Relaxed structures: amorphous Ni60Ti33B7

A learned potential made each cell by melting and quenching, and DFT then relaxed it at 0 K.

A cell of the glass, with its volume free (B6Ni58Ti32), relaxed in r2SCAN:
96
Lattice="10.5015 0 0 0 10.5015 0 0 0 10.5015" pbc="T T T"
Ni 9.261 7.216 0.148
Ni 10.126 4.852 0.292
Ni 6.175 4.372 0.358
Ni 6.844 7.469 0.543
Ni 3.22 7.798 0.465
Ni 6.167 10.29 0.613
Ti 3.621 0.324 0.976
Ti 8.205 3.238 0.976
Ni 2.438 5.617 0.962
Ni 1.502 9.047 1.149
B 2.07 2.119 1.218
Ni 8.67 0.782 1.295
Ti 4.809 6.247 1.344
Ni 0.033 2.664 1.589
Ni 8.072 5.673 1.624
Ni 9.67 9.025 1.556
Ti 4.088 3.226 1.749
Ti 0.291 6.619 1.8
Ni 6.181 1.811 1.944
Ni 4.937 8.633 1.971
Ti 0.649 0.458 2.102
Ti 7.512 9.173 2.448
Ni 1.738 3.953 2.538
B 5.454 0.009 2.619
Ni 6.162 4.585 2.607
Ni 2.462 7.373 2.755
Ni 9.889 4.618 2.92
Ni 2.464 1.705 3.161
Ni 8.337 2.59 3.162
Ni 3.652 5.321 3.227
Ni 6.497 6.978 3.184
Ti 3.087 9.624 3.356
Ni 8.948 7.023 3.453
Ni 9.371 0.401 3.7
Ti 0.11 8.695 3.823
Ni 4.491 1.002 4.118
Ni 5.928 2.932 4.067
Ti 7.935 4.877 4.243
Ni 5.712 9.259 4.247
Ti 1.21 5.701 4.317
Ti 0.4 2.624 4.362
Ti 7.026 0.826 4.466
Ti 4.319 7.359 4.536
Ti 3.614 3.467 4.605
Ni 1.27 0.137 4.718
Ni 5.488 5.236 4.94
Ni 8.125 9.014 4.87
Ni 1.919 8.095 5.197
Ni 8.703 2.305 5.514
Ni 6.862 7.099 5.611
Ni 2.555 1.768 5.774
Ni 3.724 9.752 5.787
Ni 9.852 4.413 5.886
Ni 3.183 5.797 5.87
Ti 9.331 7.036 5.939
Ti 9.654 0.058 6.059
Ti 6.471 3.427 6.224
Ni 1.68 4.012 6.21
Ti 4.826 1.235 6.684
Ti 6.013 9.025 6.716
Ni 0.983 6.329 6.773
Ni 4.145 3.813 6.93
Ni 7.423 0.752 6.976
Ni 0.32 2.188 7.062
Ni 7.867 5.295 7.058
Ti 1.872 10.469 7.26
Ti 5.223 6.085 7.401
Ti 3.02 7.779 7.421
Ni 0.458 8.641 7.351
Ni 8.445 8.941 7.457
Ti 8.431 2.775 7.908
B 4.113 9.761 7.88
Ti 2.522 2.731 8.208
Ti 0.096 4.55 8.236
Ni 2.587 5.307 8.264
Ni 9.682 0.424 8.397
Ni 9.578 6.894 8.354
Ni 6.121 4.117 8.509
Ni 7.091 7.299 8.493
Ni 5.947 0.028 8.676
Ni 3.653 0.777 9.053
Ni 2.471 9.252 9.304
B 3.846 6.406 9.499
Ti 7.994 5.385 9.58
Ti 1.257 6.858 9.593
Ti 5.054 8.421 9.58
Ni 7.756 1.285 9.695
Ni 9.9 2.606 9.691
B 5.617 6.039 9.68
Ni 0.044 9.058 9.707
Ti 1.135 0.896 9.945
Ti 5.48 2.179 9.865
Ni 4.022 4.329 9.856
Ti 8.133 9.372 9.88
Ni 1.655 3.654 10.329
B 3.192 2.294 10.382

A cell of the glass, with its volume free (B8Ni60Ti33), relaxed in r2SCAN:
101
Lattice="10.6481 0 0 0 10.6481 0 0 0 10.6481" pbc="T T T"
Ti 10.625 0.75 0.073
Ni 8.151 6.36 0.071
Ni 3.212 8.493 0.132
Ni 0.157 3.359 0.161
Ni 2.347 4.343 0.432
B 2.025 2.29 0.482
Ni 0.167 6.144 0.716
Ni 6.695 3.478 0.767
Ni 5.084 7.455 1.14
Ni 7.262 8.675 1.241
Ti 2.875 0.274 1.265
Ti 0.987 8.514 1.265
Ti 7.36 0.599 1.381
Ni 9.077 2.251 1.462
Ni 5.152 1.562 1.587
Ni 9.12 4.661 1.696
Ni 2.572 6.486 1.711
Ni 9.544 9.726 1.769
Ti 4.669 4.95 1.898
Ni 0.735 1.887 2.043
Ni 6.959 5.822 2.049
Ni 5.086 9.773 1.995
Ni 3.067 2.733 2.12
Ti 9.023 7.349 2.21
Ti 1.071 4.443 2.442
B 0.691 6.691 2.669
Ni 1.146 10.341 2.915
Ti 7.39 3.338 2.974
Ti 3.266 8.461 2.968
B 7.837 9.524 3.043
Ti 6.22 7.852 3.348
Ni 3.841 0.487 3.596
Ni 4.929 2.799 3.617
Ni 9.943 3.06 3.57
Ti 6.274 0.596 3.746
Ti 9.335 0.553 3.697
Ni 3.262 4.632 3.722
Ni 0.384 8.297 3.877
Ti 9.829 5.508 4.135
Ti 1.928 1.858 4.16
Ni 5.864 5.059 4.19
B 7.575 6.138 4.261
Ni 4.216 6.791 4.474
B 2.372 10.038 4.474
Ti 1.839 6.33 4.66
Ti 8.795 8.222 4.895
Ni 1.182 4.05 4.982
B 6.228 3.05 5.117
Ni 8.092 4.045 5.088
Ni 7.06 9.726 5.326
Ni 0.663 10.555 5.365
Ti 4.601 9.311 5.508
Ni 7.614 1.672 5.592
Ni 5.107 1.331 5.736
Ti 4.005 3.674 5.741
Ni 6.421 7.228 5.722
Ni 2.237 8.515 5.762
Ti 10.053 2.213 5.859
Ni 10.618 7.076 6.024
Ni 2.957 0.397 6.117
Ni 8.497 6.04 6.269
Ni 9.135 10.541 6.26
Ni 6.308 4.74 6.501
Ni 1.647 2.391 6.555
Ti 4.144 6.552 6.872
Ti 0.004 4.772 6.99
Ni 2.44 4.589 7.255
Ni 8.425 3.652 7.423
Ni 8.275 8.396 7.393
Ti 0.24 9.005 7.399
B 8.513 1.566 7.469
Ti 6.162 2.526 7.548
Ni 1.802 6.822 7.516
Ni 5.61 8.5 7.644
Ni 3.766 2.271 7.771
Ti 7.075 10.502 7.784
Ni 4.661 0.161 7.894
Ni 1.332 0.501 7.852
Ti 6.956 6.303 8.19
Ti 3.117 8.936 8.247
Ni 4.627 4.574 8.3
Ni 9.682 6.662 8.339
Ni 10.263 2.425 8.359
Ni 9.623 0.043 8.596
Ti 1.807 2.95 8.977
Ni 6.799 4.042 9.193
Ni 0.899 5.218 9.228
B 4.905 7.483 9.239
Ti 9.2 4.617 9.619
Ni 1.07 7.54 9.591
Ni 3.035 0.867 9.663
Ti 8.209 2.036 9.673
Ni 6.842 8.048 9.696
Ni 5.878 1.377 9.835
Ti 3.198 6.121 9.796
Ni 1.302 9.799 9.772
Ti 9.408 8.447 10.034
Ni 7.835 10.228 10.08
Ti 5.246 9.756 10.162
Ti 4.374 3.103 10.311
Ni 5.667 5.729 10.32

A cell of the glass, with its volume free (B6Ni60Ti33), relaxed in r2SCAN:
99
Lattice="10.5919 0 0 0 10.5919 0 0 0 10.5919" pbc="T T T"
Ni 6.358 2.443 0.115
B 3.715 5.736 0.05
Ti 2.443 10.558 0.097
Ti 10.182 3.973 0.151
Ni 8.715 1.883 0.338
Ni 5.432 4.64 0.272
Ni 7.773 4.195 0.36
Ni 4.571 9.167 0.394
Ni 7.378 8.511 0.479
Ni 0.118 0.368 0.625
Ti 3.737 2.696 0.618
Ni 8.439 6.378 0.795
Ti 10.111 8.37 0.751
Ti 6.747 0.205 0.905
Ti 5.518 6.925 1.083
Ti 1.939 6.64 1.651
Ni 4.391 0.583 1.935
Ni 1.926 1.324 2.013
Ni 3.759 4.864 1.989
Ni 10.399 5.793 2.028
Ni 1.315 9.292 2.005
Ni 8.821 10.151 2.073
B 8.194 1.594 2.265
Ni 10.221 1.959 2.264
Ti 1.462 3.734 2.32
Ti 6.144 2.71 2.518
Ti 8.789 3.916 2.496
Ni 6.771 5.288 2.508
Ni 5.824 9.217 2.458
Ti 3.53 8.849 2.573
Ti 7.817 7.85 2.792
Ni 10.151 8.066 3.234
Ni 3.667 2.502 3.356
Ni 5.271 7.039 3.423
Ni 6.972 0.467 3.508
Ni 0.077 10.486 3.575
Ni 3.005 6.191 3.849
Ni 2.482 0.105 3.939
Ni 8.99 5.945 4.004
Ni 1.026 2.011 4.211
Ti 4.994 4.73 4.216
Ni 1.632 8.537 4.308
Ni 10.36 3.961 4.44
Ti 0.764 6.219 4.404
Ti 4.686 0.252 4.49
Ti 8.974 1.787 4.508
Ni 7.534 3.947 4.519
Ni 8.726 9.653 4.634
Ni 6.311 8.878 4.714
Ni 5.743 2.266 4.951
Ti 2.431 3.877 5.052
Ti 7.103 6.557 5.11
Ti 3.908 7.943 5.231
Ni 2.814 1.661 5.811
Ti 0.406 0.134 5.964
Ti 9.646 7.908 6.027
Ti 7.151 0.179 6.126
Ni 6.398 4.877 6.419
Ni 3.467 5.755 6.431
Ni 2.698 9.765 6.354
Ni 1.036 5.01 6.497
Ni 1.612 7.512 6.487
Ni 0.31 2.6 6.583
Ni 4.514 3.532 6.567
Ti 9.097 4.504 6.568
Ni 7.184 2.605 6.723
Ni 5.097 9.341 6.762
Ni 7.343 8.35 6.865
B 9.007 1.682 6.986
Ti 4.587 1.101 7.342
B 7.823 6.332 7.423
Ti 5.434 6.833 7.428
B 3.372 8.089 7.488
Ni 9.052 10.092 7.485
Ni 10.357 6.517 7.765
Ni 1.916 0.808 7.989
Ti 2.503 3.313 7.98
Ti 0.92 8.96 8.366
Ni 8.841 3.048 8.63
Ni 0.397 4.212 8.64
Ti 6.735 4.294 8.644
Ti 2.121 6.268 8.608
Ni 3.558 9.663 8.691
Ti 7.355 1.172 8.773
Ti 10.367 1.175 8.85
Ni 4.248 5.051 8.784
Ni 4.87 2.807 8.948
Ti 8.707 7.94 8.915
Ti 6.086 9.243 9.014
Ni 8.788 5.452 9.09
B 3.243 1.51 9.233
Ni 6.645 6.611 9.539
Ni 4.258 7.377 9.475
Ni 4.93 0.69 9.954
Ni 8.844 10.137 10.015
Ni 1.506 2.28 10.198
Ni 0.227 6.469 10.158
Ni 2.109 4.599 10.542
Ni 2.287 8.126 10.474

A cell of the glass, with its volume free (B8Ni60Ti33), relaxed in r2SCAN:
101
Lattice="10.6478 0 0 0 10.6478 0 0 0 10.6478" pbc="T T T"
Ni 1.472 1.072 0.16
Ni 2.02 7.733 0.187
Ni 4.424 7.73 0.312
Ni 9.833 10.608 0.298
Ti 10.17 8.055 0.41
Ni 3.292 2.617 0.609
Ni 7.157 7.806 0.696
Ti 6.372 5.515 0.83
Ti 1.076 3.632 0.91
Ni 8.862 6.004 0.859
Ni 5.738 9.737 0.887
Ti 3.291 5.375 0.96
Ni 9.871 2.268 1.1
Ni 7.872 3.487 1.235
Ni 5.463 3.214 1.41
Ni 1.332 9.696 1.379
Ti 7.548 0.986 1.709
Ni 0.764 6.078 1.759
Ni 4.692 0.896 1.985
Ni 8.705 9.136 2.064
Ti 2.315 1.06 2.37
Ni 5.36 7.43 2.398
Ni 3.615 9.441 2.422
B 9.655 7.066 2.463
Ni 2.891 7.163 2.57
Ti 10.291 0.342 2.74
Ti 9.571 4.616 2.656
Ni 4.614 5.187 2.874
Ni 0.559 8.199 2.905
Ni 0.543 2.811 3.097
Ni 7.776 6.786 3.053
Ti 6.403 9.46 3.126
Ti 3.886 2.952 3.405
Ni 8.816 2.435 3.456
Ti 6.65 3.861 3.475
Ni 6.251 1.475 3.677
Ti 1.727 5.063 3.893
Ni 8.27 0.122 4.089
B 3.712 6.239 4.284
Ti 9.323 8.616 4.308
Ni 1.656 10.001 4.258
Ni 10.123 6.331 4.36
Ti 4.021 0.378 4.6
Ti 4.318 8.34 4.56
Ni 1.862 1.89 4.735
Ni 5.823 6.33 4.679
Ni 1.897 7.412 4.739
Ni 8.338 4.717 4.789
B 7.848 6.565 5.05
Ni 4.278 4.529 5.203
Ni 7.058 8.349 5.259
Ti 10.49 3.654 5.463
Ni 6.159 10.455 5.64
Ti 10.393 0.817 5.666
Ti 7.962 2.004 5.756
Ni 5.58 2.167 5.792
B 2.173 0.402 6.17
Ni 2.115 4.288 6.309
Ti 0.648 8.939 6.29
Ni 2.931 9.122 6.326
Ni 8.656 9.893 6.319
Ti 6.388 4.369 6.4
Ti 3.466 2.441 6.525
Ni 0.605 6.148 6.522
Ti 3.218 6.559 6.622
Ti 9.168 7.406 6.828
Ni 5.186 8.409 6.9
Ni 6.857 6.574 6.97
Ni 1.22 2.031 7.17
Ni 8.77 4.775 7.227
B 9.552 2.754 7.372
Ti 4.287 0.042 7.559
Ni 4.352 4.787 7.697
Ni 9.027 0.862 7.927
Ni 7.347 8.792 7.882
Ni 6.686 0.54 8
Ni 7.54 2.794 8.049
Ni 0.302 4.054 8.06
Ni 5.208 2.567 8.195
B 10.159 5.842 8.25
Ni 1.585 10.383 8.206
Ti 1.04 7.556 8.646
Ni 3.32 8.42 8.629
Ni 9.896 9.313 8.618
Ni 6.774 4.927 8.832
Ti 5.331 6.921 8.929
Ni 3.055 1.539 9.033
Ti 2.479 3.824 9.008
Ti 8.266 6.898 9.247
Ni 5.453 9.426 9.22
Ti 0.017 1.676 9.255
Ni 3.081 6.118 9.334
Ti 9.039 4.126 9.722
Ni 4.787 4.21 9.963
B 0.832 9.73 9.976
Ti 7.756 9.832 9.996
Ni 8.082 1.725 10.107
Ni 0.427 5.642 10.075
Ti 5.467 1.328 10.218
B 6.7 3.39 10.174
Ti 3.293 10.016 10.532

A cell of the glass, with its volume free (B6Ni60Ti33), relaxed in r2SCAN:
99
Lattice="10.6187 0 0 0 10.6187 0 0 0 10.6187" pbc="T T T"
Ni 5.217 9.596 0.054
Ni 9.278 10.589 0.129
Ti 4.224 2.819 0.417
Ni 3.855 7.626 0.425
Ti 5.417 5.584 0.576
Ni 2.992 5.22 0.788
Ni 6.581 3.344 1.067
Ti 0.161 1.889 1.173
Ni 0.678 4.524 1.155
Ni 1.404 7.218 1.256
Ni 6.279 7.729 1.298
Ni 3.145 0.443 1.481
Ni 5.505 1.033 1.51
Ti 9.127 8.167 1.488
Ni 7.234 9.929 1.458
Ni 2.384 2.98 1.839
Ni 9.194 3.693 1.788
Ti 0.988 9.669 1.796
Ti 7.639 5.505 2.094
Ti 7.962 1.487 2.204
Ti 4.505 9.253 2.418
Ni 3.688 6.849 2.527
Ni 10.057 6.007 2.601
Ni 4.417 4.281 2.75
Ni 9.519 10.312 2.667
Ni 1.881 5.436 3.002
Ni 1.423 1.188 3.096
Ni 6.264 2.742 3.315
Ni 0.433 3.62 3.444
Ni 5.769 6.483 3.384
Ti 4.012 1.696 3.465
Ti 7.08 8.578 3.597
Ni 6.225 0.322 3.738
B 2.543 3.706 3.725
Ti 1.762 7.719 3.819
Ni 9.835 8.171 3.897
Ni 2.773 10.07 3.937
Ni 9.818 1.714 3.999
Ni 8.562 3.946 4.007
Ni 8.119 6.479 4.165
Ni 4.223 8.103 4.705
Ti 6.406 4.564 4.827
Ti 3.783 5.689 4.758
Ti 0.302 10.102 4.833
Ni 8.443 10.171 4.885
Ti 10.317 5.851 5.054
Ti 1.476 2.095 5.316
Ni 3.767 3.412 5.266
Ti 7.847 1.76 5.363
Ni 1.584 4.535 5.42
Ni 5.595 2.14 5.586
Ni 6.237 7.018 5.813
Ti 5.561 9.859 5.84
Ni 3.522 0.964 5.875
Ni 9.859 3.455 5.893
Ni 2.233 6.885 6.094
Ni 0.243 8.046 6.207
Ti 8.418 8.076 6.201
Ni 8.292 5.43 6.291
Ti 2.72 9.314 6.262
Ni 10.141 1.079 6.592
Ni 7.397 3.373 7.044
Ni 5.292 4.586 6.972
Ni 7.597 10.069 7.215
Ni 2.88 4.921 7.345
Ti 4.392 6.922 7.317
Ni 1.122 3.154 7.411
B 4.242 0.291 7.586
Ni 6.042 1.353 7.684
Ni 0.706 5.749 7.735
B 6.225 8.43 7.669
Ti 3.821 2.717 7.751
Ti 1.873 0.702 8.092
Ni 1.594 8.25 8.114
Ti 10.213 9.692 8.06
Ti 9.49 4.165 8.196
Ni 9.47 7.194 8.248
Ti 7.105 6.121 8.252
Ti 8.405 1.334 8.357
Ni 4.053 9.082 8.403
B 5.767 10.138 8.407
Ni 10.549 1.885 9.205
Ti 6.386 3.31 9.197
Ni 4.322 4.827 9.248
Ti 2.433 6.574 9.447
Ni 4.299 0.822 9.537
Ni 5.594 7.494 9.46
Ti 7.627 9.048 9.551
Ti 1.668 3.808 9.653
B 0.537 0.066 10.051
Ni 6.731 0.764 10.054
Ni 0.046 8.542 10.199
Ti 2.517 9.431 10.212
Ni 2.091 1.475 10.331
Ni 8.096 4.57 10.327
Ti 10.273 6.015 10.322
B 9.996 3.661 10.405
Ni 7.957 6.867 10.447
Ni 8.509 2.298 10.538

A cell of the glass, with its volume free (B8Ni60Ti33), relaxed in r2SCAN:
101
Lattice="10.6658 0 0 0 10.6658 0 0 0 10.6658" pbc="T T T"
Ti 2.143 3.036 0.039
Ni 4.859 2.129 0.227
Ni 5.062 7.896 0.269
Ti 7.242 1.658 0.399
Ni 2.43 8.636 0.408
Ti 2.898 6.292 0.542
Ti 6.277 5.472 0.703
Ni 6.759 9.778 0.747
Ni 1.726 0.366 0.92
Ni 4.12 4.256 0.902
B 8.801 0.166 1.094
Ti 10.048 3.728 1.119
Ni 10.456 9.474 1.288
Ti 9.056 6.784 1.54
B 0.932 7.768 1.611
B 0.921 2.083 1.688
Ni 7.731 4.016 1.746
Ni 0.645 5.727 1.76
Ni 3.15 2.087 2.041
B 3.265 0.037 2.139
Ni 5.184 0.597 2.13
Ni 6.71 7.595 2.099
Ni 9.96 1.115 2.475
Ti 4.313 8.616 2.509
Ni 7.506 0.913 2.609
Ti 5.467 3.143 2.565
Ni 1.827 9.366 2.611
Ni 4.649 5.971 2.668
Ti 8.538 9.356 2.76
Ni 2.414 7.016 2.859
Ti 2.621 4.495 2.962
Ni 9.451 5.113 3.279
Ni 0.436 3.164 3.378
Ti 1.623 1.01 3.615
Ti 6.811 5.402 3.632
Ni 6.217 9.679 3.643
Ti 8.484 2.841 3.718
Ti 0.185 7.457 3.838
Ni 8.365 7.244 3.922
Ni 3.794 0.192 4.067
Ni 10.623 9.927 4.145
Ni 3.818 2.717 4.402
B 4.604 4.635 4.43
Ni 5.858 7.524 4.411
Ti 6.019 1.213 4.636
Ni 2.314 8.784 4.72
Ni 8.255 0.009 4.896
Ti 3.675 6.786 4.969
B 9.141 8.831 5.036
Ni 6.16 3.516 5.142
Ti 0.142 4.721 5.246
Ni 2.583 4.655 5.383
Ti 10.189 1.234 5.514
Ni 8.338 4.823 5.524
B 7.436 6.65 5.669
Ni 1.664 2.475 5.78
Ti 4.613 9.503 5.777
Ni 7.3 8.646 5.927
Ni 7.923 2.185 6.007
Ni 1.331 6.684 5.953
Ni 9.451 7.047 6.013
Ni 1.998 0.079 6.08
Ni 5.78 5.658 6.114
Ni 4.148 1.322 6.301
Ti 0.318 8.973 6.502
Ni 6.532 0.152 6.815
Ni 9.881 3.192 6.807
Ti 4.27 3.824 6.838
Ni 5.259 7.698 6.998
Ni 2.612 8.499 7.05
Ni 3.417 6.122 7.32
Ni 8.836 9.906 7.277
B 2.419 1.496 7.417
Ni 6.045 2.328 7.48
Ti 7.54 4.156 7.627
Ni 10.117 5.446 7.624
Ni 7.565 6.816 7.695
Ni 0.197 1.05 7.815
Ti 1.469 3.734 7.902
Ni 3.77 10.468 8.093
Ti 8.393 1.392 8.249
Ni 9.674 7.859 8.366
Ti 1.347 6.729 8.476
Ti 6.514 9.077 8.58
Ni 3.926 2.234 8.654
Ti 5.505 5.993 8.792
Ti 3.791 8.207 9.016
Ni 6.004 0.729 9.172
Ni 10.07 3.23 9.175
Ti 1.208 9.625 9.169
Ni 2.004 1.158 9.323
Ni 3.26 4.766 9.291
Ni 5.579 3.783 9.366
Ti 8.996 5.705 9.683
Ni 7.859 3.645 10.025
Ti 8.928 9.465 9.987
Ni 0.795 5.035 10.06
Ni 7.364 7.516 10.337
Ti 10.373 1.264 10.49
Ni 0.201 7.494 10.477
Ti 4.046 10.604 10.588
